Relaxed surfaces of ZnCSc3 (Pm-3m)

Miller indices refer to the conventional cell with roughly a = 4.5 Å. A slab's termination, or an adsorbate's site, needn't be the most stable one. Unless it was free, the lattice is the bulk crystal's, which may come from another functional.

A (100) slab (3 C, 9 Sc and 3 Zn atoms, net moment 0.7 μB), relaxed in r2SCAN with the first 5 atoms held:
15
Lattice="4.4931 0 0 0 4.4931 0 0 0 26.1327" pbc="T T F"
Sc 2.247 0 11.943
Sc 0 2.247 11.943
C 2.247 2.247 11.943
Zn 0 0 14.19
Sc 2.247 2.247 14.19
C 2.247 2.247 7.522
Sc 2.247 0 7.582
Sc 0 2.247 7.582
Zn 0 0 9.64
Sc 2.247 2.247 9.712
Sc 2.247 0 16.389
Sc 0 2.247 16.389
C 2.247 2.247 16.473
Zn 0 0 18.275
Sc 2.247 2.247 18.579

A (110) slab (4 C, 12 Sc and 4 Zn atoms, net moment 0.6 μB), relaxed in r2SCAN:
20
Lattice="4.4931 0 0 0 6.3542 0 0 0 27.6084" pbc="T T F"
Sc 2.247 1.85 7.973
C 2.247 0.07 9.084
Sc 0 6.283 9.147
Zn 0 2.821 9.397
Sc 2.247 4.482 10.33
Sc 2.247 1.358 10.941
C 2.247 3.249 12.233
Sc 0 3.256 12.241
Zn 0 0.115 12.261
Sc 2.247 5.079 13.545
Sc 2.247 1.902 14.063
Zn 0 3.292 15.347
Sc 0 0.079 15.368
C 2.247 0.072 15.375
Sc 2.247 4.535 16.667
Sc 2.247 1.305 17.278
Zn 0 5.998 18.211
Sc 0 3.106 18.461
C 2.247 3.247 18.524
Sc 2.247 5.028 19.635

A (310) slab (16 C, 48 Sc and 16 Zn atoms, net moment 7.4 μB), relaxed in r2SCAN with the first 26 atoms held:
80
Lattice="8.9862 0 0 0 14.2084 0 0 0 26.2667" pbc="T T F"
Zn 0 1.421 11.713
Zn 4.493 1.421 11.713
Sc 0 8.525 11.713
C 2.247 8.525 11.713
Sc 4.493 8.525 11.713
C 6.74 8.525 11.713
Sc 2.247 6.394 12.423
Sc 6.74 6.394 12.423
Sc 2.247 13.498 12.423
Sc 6.74 13.498 12.423
Sc 0 4.263 13.133
C 2.247 4.263 13.133
Sc 4.493 4.263 13.133
C 6.74 4.263 13.133
Zn 0 11.367 13.133
Zn 4.493 11.367 13.133
Sc 2.247 2.131 13.844
Sc 6.74 2.131 13.844
Sc 2.247 9.235 13.844
Sc 6.74 9.235 13.844
Sc 0 0 14.554
C 2.247 0 14.554
Sc 4.493 0 14.554
C 6.74 0 14.554
Zn 0 7.104 14.554
Zn 4.493 7.104 14.554
Zn 0.066 13.532 7.796
Sc 0.066 6.768 7.991
Sc 2.848 4.819 8.113
Sc 6.368 4.939 8.305
Sc 2.325 11.79 8.329
Sc 6.705 11.821 8.337
C 2.376 2.829 8.841
C 6.845 2.937 8.914
Sc 0.146 3.49 8.85
Sc 4.585 2.507 9.032
Zn 0.021 9.895 9.173
C 1.316 5.65 9.293
Zn 4.513 10.171 9.326
Sc 7.145 0.788 9.548
Sc 1.964 0.788 9.577
Sc 2.383 7.811 9.613
Sc 6.589 7.981 9.603
C 2.269 12.79 10.189
C 6.757 12.797 10.208
Sc 4.512 12.992 10.329
Zn 4.589 5.715 10.413
Sc 0.017 12.599 10.403
Zn 8.744 5.784 10.586
Sc 2.281 3.67 10.923
Sc 6.775 3.511 11.032
Sc 2.322 10.679 11.116
Sc 6.675 10.695 11.136
Sc 2.181 12.039 15.13
Sc 2.282 5.014 15.234
Sc 6.815 12.054 15.151
Sc 6.774 4.855 15.344
Zn 4.251 2.741 15.681
Zn 0.096 2.81 15.854
Sc 0.019 9.741 15.938
Sc 4.51 10.135 15.863
C 2.264 9.936 16.059
C 6.762 9.944 16.077
Sc 2.096 0.544 16.664
Sc 6.877 0.714 16.654
Sc 2.652 7.737 16.719
Sc 6.457 7.737 16.689
Zn 0.02 12.563 16.941
C 5.809 2.875 16.974
Zn 4.514 12.839 17.094
Sc 0.092 6.018 17.234
Sc 4.639 5.035 17.417
C 2.352 5.588 17.353
C 6.87 5.697 17.425
Sc 2.212 10.913 17.93
Sc 6.818 10.943 17.937
Sc 1.875 3.586 17.961
Sc 7.341 3.706 18.153
Sc 4.56 1.757 18.275
Zn 4.559 9.202 18.471

A (210) slab (6 C, 18 Sc and 6 Zn atoms, net moment 2.6 μB), relaxed in r2SCAN with the first 10 atoms held:
30
Lattice="4.4931 0 0 0 10.0468 0 0 0 25.9515" pbc="T T F"
Sc 2.247 0 11.469
Sc 0 5.023 11.469
C 2.247 5.023 11.469
Sc 2.247 3.014 12.473
Zn 0 8.037 12.473
Sc 0 1.005 13.478
C 2.247 1.005 13.478
Sc 2.247 6.028 13.478
Zn 0 4.019 14.483
Sc 2.247 9.042 14.483
Sc 0 3.219 7.476
C 2.247 2.998 7.575
Sc 2.247 7.555 7.741
Sc 2.247 1.121 8.547
Zn 0 6.155 8.817
Sc 2.247 4.257 9.324
C 2.247 8.999 9.33
Sc 0 8.998 9.506
Zn 0 1.952 10.408
Sc 2.247 7.1 10.654
Sc 2.247 2.054 15.427
Sc 0 7.041 15.364
C 2.247 7.036 15.533
Sc 2.247 4.969 16.491
Zn 0 10.037 16.587
Sc 0 2.994 17.376
Sc 2.247 8.004 17.403
C 2.247 2.888 17.483
Zn 0 6.056 17.968
Sc 2.247 0.996 18.268
